Relaxed structures: Pnma Fe3C(110) on P-3m1 BaMg2P2(10-11)

2 cells of Fe3C(110) on 2 of BaMg2P2(10-11), with [001] along [1-210]; the film is strained by +1.7% and −4.2% in the plane and +1.3% along its normal. The learned potential PET-MAD placed the film on the substrate, for up to three pairs of terminations. DFT then relaxed up to 6 Å on each side of the interface, with the rest of the substrate held and the rest of the film rigid, and the same atoms of each slab alone.

The interface (14 Ba, 24 C, 72 Fe, 28 Mg and 28 P atoms), relaxed in r2SCAN+rVV10:
166
Lattice="4.35 0 0 0 16.9263 0 0 0 48" pbc="T T F"
Mg 0.001 3.185 6.738
Mg 2.176 11.648 6.738
P 2.177 4.409 7.131
P 0.002 12.872 7.131
Ba 0.003 6.896 7.24
Ba 2.178 15.359 7.24
P 0 0.82 7.581
P 2.175 9.283 7.581
Mg 2.177 1.991 8.405
Mg 0.001 10.454 8.405
Mg 2.175 4.851 9.719
Mg 0 13.314 9.719
P 4.349 6.1 10.473
P 2.175 14.563 10.473
Ba 0 0.071 10.724
Ba 2.175 8.535 10.724
P 2.174 2.526 10.938
P 4.349 10.989 10.938
Mg 0 3.758 11.682
Mg 2.175 12.221 11.682
Mg 0 6.539 13.104
Mg 2.175 15.002 13.104
P 2.175 7.778 13.891
P 0 16.241 13.891
Ba 2.175 1.755 14.08
Ba 0 10.219 14.08
P 0 4.196 14.269
P 2.175 12.66 14.269
Mg 2.175 5.435 15.055
Mg 0 13.898 15.055
Mg 2.175 8.216 16.478
Mg 0 16.679 16.478
P 2.175 0.991 17.264
P 0 9.455 17.264
Ba 0 3.432 17.453
Ba 2.175 11.896 17.453
P 2.175 5.873 17.642
P 0 14.336 17.642
Mg 0 7.112 18.429
Mg 2.175 15.575 18.429
Mg 2.175 1.43 19.851
Mg 0 9.893 19.851
P 0 2.668 20.638
P 2.175 11.131 20.638
Ba 2.175 5.109 20.827
Ba 0 13.572 20.827
P 0 7.55 21.016
P 2.175 16.013 21.016
Mg 0 0.326 21.802
Mg 2.175 8.789 21.802
Mg 0 3.107 23.224
Mg 2.175 11.57 23.224
P 2.193 4.338 24.041
P 4.322 12.816 24.125
Ba 4.33 6.828 24.151
Ba 2.174 15.217 24.247
P 2.101 9.174 24.314
P 0.073 0.709 24.351
Mg 2.266 1.883 25.111
Mg 4.267 10.389 25.072
Mg 2.611 4.564 26.553
Mg 4.012 13.095 26.922
P 3.798 10.584 27.52
P 2.663 2.317 27.615
Ba 1.621 8.185 27.571
Ba 0.486 16.841 27.704
P 1.961 14.058 28.196
P 3.7 5.909 28.323
Mg 0.506 3.516 28.527
Mg 1.559 11.501 28.488
Fe 3.249 1.833 29.901
Fe 3.617 10.313 29.881
C 2.102 0.328 30.157
C 2.325 8.869 30.173
Fe 2.667 15.321 30.245
Fe 2.582 4.24 30.3
Fe 2.784 6.858 30.31
Fe 0.603 14.03 30.29
Fe 0.549 5.623 30.365
Fe 2.798 12.721 30.382
C 0.129 3.635 30.773
Fe 0.645 8.127 30.759
C 0.294 12.067 30.771
Fe 0.447 16.549 30.758
Fe 1.154 1.961 31.012
Fe 1.417 10.468 31.026
Fe 2.677 0.27 32.004
C 3.883 7.055 32.013
Fe 2.846 8.737 32.005
C 3.764 15.558 32.048
Fe 3.455 2.57 32.28
Fe 3.628 11.044 32.325
Fe 3.476 5.144 32.397
Fe 3.503 13.647 32.416
Fe 1.255 3.992 32.492
Fe 1.334 12.477 32.517
Fe 1.356 6.538 32.633
Fe 1.328 15.021 32.604
C 1.695 2.048 32.984
C 1.804 10.544 32.989
Fe 0.545 0.415 33.129
Fe 0.668 8.876 33.127
C 2.348 5.465 34.039
Fe 3.491 7.115 33.98
C 2.316 13.922 34.026
Fe 3.461 15.573 34.004
Fe 2.694 0.981 34.412
Fe 2.761 9.446 34.406
Fe 2.739 3.537 34.462
Fe 2.762 11.998 34.459
Fe 0.556 2.402 34.605
Fe 0.613 10.862 34.616
Fe 0.535 4.956 34.682
Fe 0.532 13.421 34.687
C 0.126 0.449 35.069
Fe 1.317 7.27 35.101
C 0.16 8.904 35.061
Fe 1.317 15.733 35.101
Fe 2.731 5.488 36.035
Fe 2.731 13.951 36.035
C 3.928 3.856 36.08
C 3.928 12.319 36.08
Fe 3.49 7.803 36.437
Fe 3.49 16.267 36.437
Fe 3.492 1.894 36.539
Fe 3.492 10.357 36.539
Fe 1.317 0.768 36.65
Fe 1.317 9.231 36.65
Fe 1.315 3.322 36.751
Fe 1.315 11.785 36.751
C 1.753 7.269 37.108
C 1.753 15.733 37.108
Fe 0.556 5.637 37.153
Fe 0.556 14.1 37.153
C 2.296 2.223 38.132
Fe 3.492 3.855 38.087
C 2.296 10.686 38.132
Fe 3.492 12.319 38.087
Fe 2.733 6.171 38.489
Fe 2.733 14.634 38.489
Fe 2.731 0.261 38.591
Fe 2.731 8.724 38.591
Fe 0.556 7.598 38.702
Fe 0.556 16.061 38.702
Fe 0.558 1.689 38.803
Fe 0.558 10.152 38.803
Fe 1.317 4.004 39.205
C 0.121 5.637 39.16
Fe 1.317 12.467 39.205
C 0.121 14.1 39.16
Fe 2.731 2.223 40.139
Fe 2.731 10.686 40.139
C 3.928 0.59 40.184
C 3.928 9.053 40.184
Fe 3.49 4.538 40.541
Fe 3.49 13.001 40.541
Fe 3.492 7.092 40.642
Fe 3.492 15.555 40.642
Fe 1.317 5.965 40.753
Fe 1.317 14.429 40.753
Fe 1.315 0.056 40.855
Fe 1.315 8.519 40.855
C 1.753 4.004 41.212
C 1.753 12.467 41.212
Fe 0.556 2.371 41.257
Fe 0.556 10.834 41.257

The strained slab of Pnma Fe3C(110) alone (24 C and 72 Fe atoms), relaxed in r2SCAN+rVV10:
96
Lattice="4.35 0 0 0 16.9263 0 0 0 25.6" pbc="T T F"
Fe 3.572 1.787 7.194
Fe 3.572 10.25 7.194
C 2.197 0.397 7.334
C 2.197 8.86 7.334
Fe 2.617 6.815 7.541
Fe 2.617 15.279 7.541
Fe 2.591 4.066 7.603
Fe 2.591 12.53 7.603
Fe 0.418 5.529 7.757
Fe 0.418 13.992 7.757
C 0.288 3.56 7.883
Fe 0.517 8.087 7.865
C 0.288 12.023 7.883
Fe 0.517 16.55 7.865
Fe 1.373 1.969 8.256
Fe 1.373 10.432 8.256
Fe 2.73 0.191 9.228
C 3.854 7.023 9.212
Fe 2.73 8.654 9.228
C 3.854 15.486 9.212
Fe 3.568 2.532 9.533
Fe 3.568 10.995 9.533
Fe 3.395 5.136 9.664
Fe 3.395 13.599 9.664
Fe 1.239 3.933 9.792
Fe 1.239 12.396 9.792
Fe 1.31 6.502 9.86
Fe 1.31 14.965 9.86
C 1.755 2.011 10.211
C 1.755 10.475 10.211
Fe 0.597 0.365 10.325
Fe 0.597 8.828 10.325
Fe 3.471 7.078 11.215
Fe 3.471 15.541 11.215
C 2.306 5.436 11.293
C 2.306 13.899 11.293
Fe 2.717 0.937 11.635
Fe 2.717 9.4 11.635
Fe 2.749 3.486 11.695
Fe 2.749 11.949 11.695
Fe 0.58 2.337 11.846
Fe 0.58 10.8 11.846
Fe 0.517 4.914 11.92
Fe 0.517 13.377 11.92
C 0.141 0.394 12.282
Fe 1.31 7.228 12.333
C 0.141 8.857 12.282
Fe 1.31 15.691 12.333
C 3.92 3.813 13.312
Fe 2.724 5.446 13.267
C 3.92 12.276 13.312
Fe 2.724 13.909 13.267
Fe 3.483 7.761 13.669
Fe 3.483 16.224 13.669
Fe 3.485 1.852 13.771
Fe 3.485 10.315 13.771
Fe 1.31 0.726 13.881
Fe 1.31 9.189 13.881
Fe 1.308 3.279 13.983
Fe 1.308 11.743 13.983
C 1.745 7.227 14.34
C 1.745 15.691 14.34
Fe 0.549 5.595 14.385
Fe 0.549 14.058 14.385
Fe 3.485 3.813 15.319
Fe 3.485 12.276 15.319
C 2.288 2.18 15.364
C 2.288 10.644 15.364
Fe 2.726 6.128 15.721
Fe 2.726 14.591 15.721
Fe 2.724 0.219 15.822
Fe 2.724 8.682 15.822
Fe 0.549 7.556 15.933
Fe 0.549 16.019 15.933
Fe 0.551 1.647 16.035
Fe 0.551 10.11 16.035
Fe 1.31 3.962 16.437
C 0.113 5.594 16.392
Fe 1.31 12.425 16.437
C 0.113 14.058 16.392
C 3.92 0.548 17.416
Fe 2.724 2.18 17.371
C 3.92 9.011 17.416
Fe 2.724 10.643 17.371
Fe 3.483 4.496 17.773
Fe 3.483 12.959 17.773
Fe 3.485 7.049 17.875
Fe 3.485 15.513 17.875
Fe 1.31 5.923 17.985
Fe 1.31 14.386 17.985
Fe 1.308 0.014 18.087
Fe 1.308 8.477 18.087
C 1.745 3.962 18.444
C 1.745 12.425 18.444
Fe 0.549 2.329 18.489
Fe 0.549 10.792 18.489

The interface (14 Ba, 24 C, 72 Fe, 28 Mg and 28 P atoms), relaxed in r2SCAN+rVV10:
166
Lattice="4.35 0 0 0 16.9263 0 0 0 50.4" pbc="T T F"
Mg 0.001 3.185 7.441
Mg 2.176 11.648 7.441
P 2.177 4.409 7.835
P 0.002 12.872 7.835
Ba 0.003 6.896 7.944
Ba 2.178 15.359 7.944
P 0 0.82 8.284
P 2.175 9.283 8.284
Mg 2.177 1.991 9.108
Mg 0.001 10.454 9.108
Mg 2.175 4.851 10.422
Mg 0 13.314 10.422
P 4.349 6.1 11.176
P 2.175 14.563 11.176
Ba 0 0.071 11.428
Ba 2.175 8.535 11.428
P 2.174 2.526 11.641
P 4.349 10.989 11.641
Mg 0 3.758 12.385
Mg 2.175 12.221 12.385
Mg 0 6.539 13.808
Mg 2.175 15.002 13.808
P 2.175 7.778 14.594
P 0 16.241 14.594
Ba 2.175 1.755 14.783
Ba 0 10.219 14.783
P 0 4.196 14.972
P 2.175 12.66 14.972
Mg 2.175 5.435 15.759
Mg 0 13.898 15.759
Mg 2.175 8.216 17.181
Mg 0 16.679 17.181
P 2.175 0.991 17.968
P 0 9.455 17.968
Ba 0 3.432 18.157
Ba 2.175 11.896 18.157
P 2.175 5.873 18.346
P 0 14.336 18.346
Mg 0 7.112 19.132
Mg 2.175 15.575 19.132
Mg 2.175 1.43 20.555
Mg 0 9.893 20.555
P 0 2.668 21.341
P 2.175 11.131 21.341
Ba 2.175 5.109 21.53
Ba 0 13.572 21.53
P 0 7.55 21.719
P 2.175 16.013 21.719
Mg 0 0.326 22.506
Mg 2.175 8.789 22.506
Mg 0 3.107 23.928
Mg 2.175 11.57 23.928
P 2.178 4.338 24.647
P 4.345 12.738 24.768
Ba 2.166 15.309 24.839
Ba 0.012 6.797 24.922
P 4.339 0.764 25.105
P 2.194 9.224 25.194
Mg 2.162 1.976 25.814
Mg 0.023 10.395 25.81
Mg 2.184 4.853 27.171
Mg 4.324 13.322 27.315
P 2.131 14.658 27.771
P 0.035 6.036 27.946
P 2.122 2.545 28.339
Ba 4.229 0.041 28.604
Ba 2.305 8.126 28.878
Mg 4.273 3.921 29.279
P 0.133 10.884 29.339
Mg 2.136 13.695 29.927
Fe 2.005 2.589 30.552
Fe 2.436 10.994 30.634
Fe 0.445 9.528 31.369
Fe 0.14 12.019 31.41
Fe 0.783 0.803 31.643
C 3.774 7.875 31.587
Fe 4.212 5.866 31.727
C 3.808 16.366 31.658
Fe 4.107 3.136 31.89
Fe 2.064 4.63 31.925
Fe 0.039 14.433 31.887
Fe 2.043 7.138 32.165
Fe 2.187 15.567 32.21
Fe 2.349 13.052 32.274
C 1.696 2.701 32.487
Fe 2.735 9.448 32.501
C 1.583 11.152 32.472
Fe 2.902 1.007 32.558
C 1.033 6.064 33.483
Fe 4.277 7.739 33.467
C 1.14 14.557 33.575
Fe 4.314 16.177 33.59
Fe 0.636 10.045 33.818
Fe 0.747 1.596 33.926
Fe 0.692 4.164 33.922
Fe 0.581 12.616 33.861
Fe 2.856 3.015 34.114
Fe 2.91 5.582 34.126
Fe 2.803 11.392 34.073
Fe 2.898 14.038 34.302
C 3.289 1.084 34.55
C 3.262 9.484 34.53
Fe 2.118 7.876 34.623
Fe 2.132 16.375 34.638
Fe 0.674 6.124 35.49
Fe 0.697 14.564 35.532
C 3.883 4.471 35.56
C 3.917 12.918 35.598
Fe 4.252 8.435 35.936
Fe 4.304 2.558 36.028
Fe 4.287 10.997 36.021
Fe 4.263 16.914 35.954
Fe 2.102 9.849 36.135
Fe 2.131 1.405 36.169
Fe 2.078 3.989 36.228
Fe 2.075 12.421 36.209
Fe 2.869 6.287 36.644
C 1.672 7.919 36.599
Fe 2.869 14.75 36.644
C 1.672 16.383 36.599
C 1.129 2.873 37.623
Fe 4.283 4.505 37.578
C 1.129 11.336 37.623
Fe 4.283 12.968 37.578
Fe 0.692 6.82 37.98
Fe 0.692 15.283 37.98
Fe 0.694 0.911 38.082
Fe 0.694 9.374 38.082
Fe 2.869 8.248 38.192
Fe 2.869 16.711 38.192
Fe 2.866 2.339 38.294
Fe 2.866 10.802 38.294
Fe 2.108 4.654 38.696
C 3.304 6.286 38.651
Fe 2.108 13.117 38.696
C 3.304 14.75 38.651
Fe 0.694 2.872 39.63
Fe 0.694 11.335 39.63
C 3.847 1.24 39.675
C 3.847 9.703 39.675
Fe 4.285 5.188 40.032
Fe 4.285 13.651 40.032
Fe 4.283 7.741 40.133
Fe 4.283 16.205 40.133
Fe 2.108 6.615 40.244
Fe 2.108 15.078 40.244
Fe 2.11 0.706 40.346
Fe 2.11 9.169 40.346
Fe 2.869 3.021 40.748
C 1.672 4.654 40.703
Fe 2.869 11.484 40.748
C 1.672 13.117 40.703
Fe 4.283 1.24 41.682
C 1.129 8.07 41.727
Fe 4.283 9.703 41.682
C 1.129 16.533 41.727
Fe 0.692 3.555 42.084
Fe 0.692 12.018 42.084
Fe 0.694 6.109 42.185
Fe 0.694 14.572 42.185
Fe 2.869 4.982 42.296
Fe 2.869 13.446 42.296
Fe 2.866 7.536 42.398
Fe 2.866 15.999 42.398
C 3.304 3.021 42.755
C 3.304 11.484 42.755

The strained slab of Pnma Fe3C(110) alone (24 C and 72 Fe atoms), relaxed in r2SCAN+rVV10:
96
Lattice="4.35 0 0 0 16.9263 0 0 0 25.6" pbc="T T F"
Fe 1.931 2.563 6.787
Fe 1.931 11.027 6.787
Fe 0.602 0.628 7.678
Fe 0.602 9.091 7.678
C 3.656 7.679 7.814
C 3.656 16.142 7.814
Fe 4.077 2.966 7.988
Fe 4.165 5.679 8.018
Fe 4.077 11.429 7.988
Fe 4.165 14.143 8.018
Fe 2.022 4.449 8.258
Fe 2.022 12.912 8.258
Fe 2.006 6.941 8.356
Fe 2.006 15.404 8.356
Fe 2.744 0.841 8.658
C 1.548 2.55 8.732
Fe 2.744 9.304 8.658
C 1.548 11.013 8.732
C 0.993 5.889 9.718
Fe 4.179 7.522 9.71
C 0.993 14.352 9.718
Fe 4.179 15.985 9.71
Fe 0.623 1.357 10.056
Fe 0.568 3.957 10.115
Fe 0.623 9.82 10.056
Fe 0.568 12.42 10.115
Fe 2.765 2.784 10.29
Fe 2.765 11.247 10.29
Fe 2.808 5.37 10.379
Fe 2.808 13.833 10.379
C 3.172 0.856 10.695
C 3.172 9.319 10.695
Fe 2.035 7.686 10.803
Fe 2.035 16.149 10.803
Fe 0.592 5.92 11.697
Fe 0.592 14.383 11.697
C 3.805 4.262 11.762
C 3.805 12.725 11.762
Fe 4.165 8.243 12.122
Fe 4.165 16.706 12.122
Fe 4.217 2.337 12.202
Fe 4.217 10.8 12.202
Fe 2.035 1.19 12.334
Fe 2.035 9.653 12.334
Fe 1.992 3.769 12.41
Fe 1.992 12.232 12.41
Fe 2.78 6.081 12.822
C 1.583 7.713 12.778
Fe 2.78 14.544 12.822
C 1.583 16.176 12.778
C 1.04 2.667 13.802
Fe 4.194 4.299 13.757
C 1.04 11.13 13.802
Fe 4.194 12.762 13.757
Fe 0.603 6.614 14.159
Fe 0.603 15.077 14.159
Fe 0.605 0.705 14.26
Fe 0.605 9.168 14.26
Fe 2.78 8.042 14.371
Fe 2.78 16.505 14.371
Fe 2.778 2.133 14.473
Fe 2.778 10.596 14.473
C 3.215 6.08 14.829
C 3.215 14.544 14.829
Fe 2.019 4.448 14.875
Fe 2.019 12.911 14.875
Fe 0.605 2.666 15.809
Fe 0.605 11.129 15.809
C 3.758 1.034 15.854
C 3.758 9.497 15.854
Fe 4.196 4.981 16.21
Fe 4.196 13.445 16.21
Fe 4.194 7.535 16.312
Fe 4.194 15.998 16.312
Fe 2.019 6.409 16.423
Fe 2.019 14.872 16.423
Fe 2.021 0.5 16.525
Fe 2.021 8.963 16.525
Fe 2.78 2.815 16.926
C 1.583 4.448 16.881
Fe 2.78 11.278 16.926
C 1.583 12.911 16.881
Fe 4.194 1.034 17.861
C 1.04 7.864 17.906
Fe 4.194 9.497 17.861
C 1.04 16.327 17.906
Fe 0.603 3.349 18.262
Fe 0.603 11.812 18.262
Fe 0.605 5.902 18.364
Fe 0.605 14.366 18.364
Fe 2.78 4.776 18.475
Fe 2.78 13.239 18.475
Fe 2.778 7.33 18.577
Fe 2.778 15.793 18.577
C 3.215 2.815 18.933
C 3.215 11.278 18.933

The interface (14 Ba, 24 C, 72 Fe, 28 Mg and 28 P atoms), relaxed in r2SCAN+rVV10:
166
Lattice="4.35 0 0 0 16.9263 0 0 0 50.4" pbc="T T F"
Mg 0.001 3.185 7.66
Mg 2.176 11.648 7.66
P 2.177 4.409 8.053
P 0.002 12.872 8.053
Ba 0.003 6.896 8.162
Ba 2.178 15.359 8.162
P 0 0.82 8.503
P 2.175 9.283 8.503
Mg 2.177 1.991 9.327
Mg 0.001 10.454 9.327
Mg 2.175 4.851 10.64
Mg 0 13.314 10.64
P 4.349 6.1 11.394
P 2.175 14.563 11.394
Ba 0 0.071 11.646
Ba 2.175 8.535 11.646
P 2.174 2.526 11.859
P 4.349 10.989 11.859
Mg 0 3.758 12.604
Mg 2.175 12.221 12.604
Mg 0 6.539 14.026
Mg 2.175 15.002 14.026
P 2.175 7.778 14.813
P 0 16.241 14.813
Ba 2.175 1.755 15.002
Ba 0 10.219 15.002
P 0 4.196 15.19
P 2.175 12.66 15.19
Mg 2.175 5.435 15.977
Mg 0 13.898 15.977
Mg 2.175 8.216 17.399
Mg 0 16.679 17.399
P 2.175 0.991 18.186
P 0 9.455 18.186
Ba 0 3.432 18.375
Ba 2.175 11.896 18.375
P 2.175 5.873 18.564
P 0 14.336 18.564
Mg 0 7.112 19.351
Mg 2.175 15.575 19.351
Mg 2.175 1.43 20.773
Mg 0 9.893 20.773
P 0 2.668 21.559
P 2.175 11.131 21.559
Ba 2.175 5.109 21.748
Ba 0 13.572 21.748
P 0 7.55 21.937
P 2.175 16.013 21.937
Mg 0 0.326 22.724
Mg 2.175 8.789 22.724
Mg 0 3.107 24.146
Mg 2.175 11.57 24.146
P 0.008 12.853 24.929
P 2.172 4.361 25.024
Ba 4.33 6.778 25.144
P 2.132 9.198 25.221
Ba 2.2 15.234 25.184
P 0.055 0.754 25.314
Mg 4.295 10.445 25.96
Mg 2.247 1.979 26.095
Mg 4.282 13.14 27.59
Mg 2.263 4.739 27.697
Ba 1.935 8.409 28.346
P 4.085 10.76 28.427
Ba 0.289 16.841 28.529
P 2.497 2.358 28.679
P 2.24 14.266 28.659
P 4.29 5.881 28.751
Mg 1.846 11.655 29.257
Mg 0.388 3.313 29.44
C 2.917 0.092 30.848
Fe 1.065 5.758 30.927
Fe 3.3 6.921 30.873
C 2.948 8.824 30.919
Fe 1.308 13.953 30.859
Fe 3.04 4.34 31.039
Fe 3.628 12.441 31.018
Fe 3.321 15.151 31.006
Fe 2.288 1.915 31.282
Fe 1.131 16.591 31.446
C 0.912 3.842 31.544
Fe 1.168 8.257 31.484
C 1.285 12.043 31.463
Fe 2.323 10.402 31.73
C 0.233 6.895 32.582
Fe 3.446 0.179 32.651
Fe 4.343 2.45 32.652
Fe 3.517 8.596 32.734
C 0.203 15.4 32.656
Fe 0.198 10.887 32.884
Fe 4.33 5.025 33.034
Fe 0.049 13.516 33.023
Fe 2.103 3.822 33.171
Fe 2.211 6.426 33.177
Fe 2.25 12.409 33.188
Fe 2.176 14.936 33.232
C 2.602 1.939 33.546
C 2.695 10.442 33.637
Fe 1.379 0.337 33.734
Fe 1.447 8.806 33.802
Fe 0.004 6.985 34.585
C 3.201 13.809 34.636
Fe 4.312 15.472 34.622
C 3.198 5.381 34.68
Fe 3.581 0.907 35.028
Fe 3.659 3.437 35.041
Fe 3.624 9.369 35.069
Fe 3.662 11.902 35.089
Fe 1.452 2.306 35.193
Fe 1.488 10.8 35.243
Fe 1.427 4.862 35.311
Fe 1.429 13.341 35.32
C 1.013 0.384 35.706
Fe 2.181 7.165 35.73
C 1.04 8.857 35.732
Fe 2.155 15.639 35.75
C 0.47 3.776 36.702
Fe 3.624 5.408 36.657
C 0.47 12.239 36.702
Fe 3.624 13.871 36.657
Fe 0.033 7.723 37.059
Fe 0.033 16.186 37.059
Fe 0.035 1.814 37.16
Fe 0.035 10.277 37.16
Fe 2.21 0.688 37.271
Fe 2.21 9.151 37.271
Fe 2.208 3.242 37.373
Fe 2.208 11.705 37.373
C 2.645 7.189 37.729
C 2.645 15.653 37.729
Fe 1.449 5.557 37.774
Fe 1.449 14.02 37.774
Fe 0.035 3.775 38.709
Fe 0.035 12.238 38.709
C 3.188 2.143 38.754
C 3.188 10.606 38.754
Fe 3.626 6.091 39.11
Fe 3.626 14.554 39.11
Fe 3.624 0.181 39.212
Fe 3.624 8.644 39.212
Fe 1.449 7.518 39.323
Fe 1.449 15.981 39.323
Fe 1.451 1.609 39.425
Fe 1.451 10.072 39.425
Fe 2.21 3.924 39.827
C 1.013 5.557 39.781
Fe 2.21 12.387 39.827
C 1.013 14.02 39.781
C 0.47 0.51 40.806
Fe 3.624 2.143 40.761
C 0.47 8.973 40.806
Fe 3.624 10.606 40.761
Fe 0.033 4.458 41.162
Fe 0.033 12.921 41.162
Fe 0.035 7.012 41.264
Fe 0.035 15.475 41.264
Fe 2.21 5.885 41.375
Fe 2.21 14.349 41.375
Fe 2.208 8.439 41.477
Fe 2.208 16.902 41.477
C 2.645 3.924 41.833
C 2.645 12.387 41.833
Fe 1.449 2.291 41.878
Fe 1.449 10.754 41.878
Fe 0.035 0.51 42.813
Fe 0.035 8.973 42.813

The strained slab of Pnma Fe3C(110) alone (24 C and 72 Fe atoms), relaxed in r2SCAN+rVV10:
96
Lattice="4.35 0 0 0 16.9263 0 0 0 25.6" pbc="T T F"
C 2.595 0.783 6.945
C 2.595 9.246 6.945
Fe 3.113 7.348 7.126
Fe 3.113 15.812 7.126
Fe 3.141 4.605 7.206
Fe 3.141 13.069 7.206
Fe 0.882 0.152 7.335
Fe 0.979 6.131 7.305
Fe 0.882 8.615 7.335
Fe 0.979 14.595 7.305
C 0.846 4.22 7.59
C 0.846 12.684 7.59
Fe 1.921 2.507 7.669
Fe 1.921 10.97 7.669
Fe 3.18 0.745 8.729
Fe 3.18 9.209 8.729
C 0.002 7.552 8.765
C 0.002 16.015 8.765
Fe 4.148 3.02 8.981
Fe 4.148 11.483 8.981
Fe 3.972 5.637 9.198
Fe 3.972 14.1 9.198
Fe 1.832 4.438 9.33
Fe 1.832 12.901 9.33
Fe 1.845 7.027 9.396
Fe 1.845 15.491 9.396
C 2.305 2.52 9.719
C 2.305 10.983 9.719
Fe 1.069 0.878 9.784
Fe 1.069 9.341 9.784
Fe 3.981 7.598 10.738
Fe 3.981 16.061 10.738
C 2.839 5.938 10.812
C 2.839 14.401 10.812
Fe 3.233 1.45 11.151
Fe 3.297 3.99 11.205
Fe 3.233 9.913 11.151
Fe 3.297 12.453 11.205
Fe 1.111 2.839 11.34
Fe 1.111 11.302 11.34
Fe 1.052 5.415 11.432
Fe 1.052 13.879 11.432
C 0.67 0.908 11.786
C 0.67 9.371 11.786
Fe 1.805 7.721 11.869
Fe 1.805 16.185 11.869
C 0.096 4.332 12.822
Fe 3.25 5.964 12.778
C 0.096 12.795 12.822
Fe 3.25 14.427 12.778
Fe 4.009 8.279 13.179
Fe 4.009 16.742 13.179
Fe 4.011 2.37 13.281
Fe 4.011 10.833 13.281
Fe 1.836 1.244 13.392
Fe 1.836 9.707 13.392
Fe 1.834 3.798 13.493
Fe 1.834 12.261 13.493
C 2.271 7.745 13.85
C 2.271 16.209 13.85
Fe 1.075 6.113 13.895
Fe 1.075 14.576 13.895
Fe 4.011 4.331 14.829
Fe 4.011 12.794 14.829
C 2.814 2.699 14.875
C 2.814 11.162 14.875
Fe 3.252 6.647 15.231
Fe 3.252 15.11 15.231
Fe 3.25 0.737 15.333
Fe 3.25 9.2 15.333
Fe 1.075 8.074 15.444
Fe 1.075 16.537 15.444
Fe 1.077 2.165 15.545
Fe 1.077 10.628 15.545
Fe 1.836 4.48 15.947
C 0.639 6.113 15.902
Fe 1.836 12.943 15.947
C 0.639 14.576 15.902
C 0.096 1.066 16.926
Fe 3.25 2.699 16.881
C 0.096 9.529 16.926
Fe 3.25 11.162 16.881
Fe 4.009 5.014 17.283
Fe 4.009 13.477 17.283
Fe 4.011 7.568 17.385
Fe 4.011 16.031 17.385
Fe 1.836 6.441 17.496
Fe 1.836 14.905 17.496
Fe 1.834 0.532 17.597
Fe 1.834 8.995 17.597
Fe 1.075 2.847 17.999
C 2.271 4.48 17.954
Fe 1.075 11.31 17.999
C 2.271 12.943 17.954
Fe 4.011 1.066 18.933
Fe 4.011 9.529 18.933
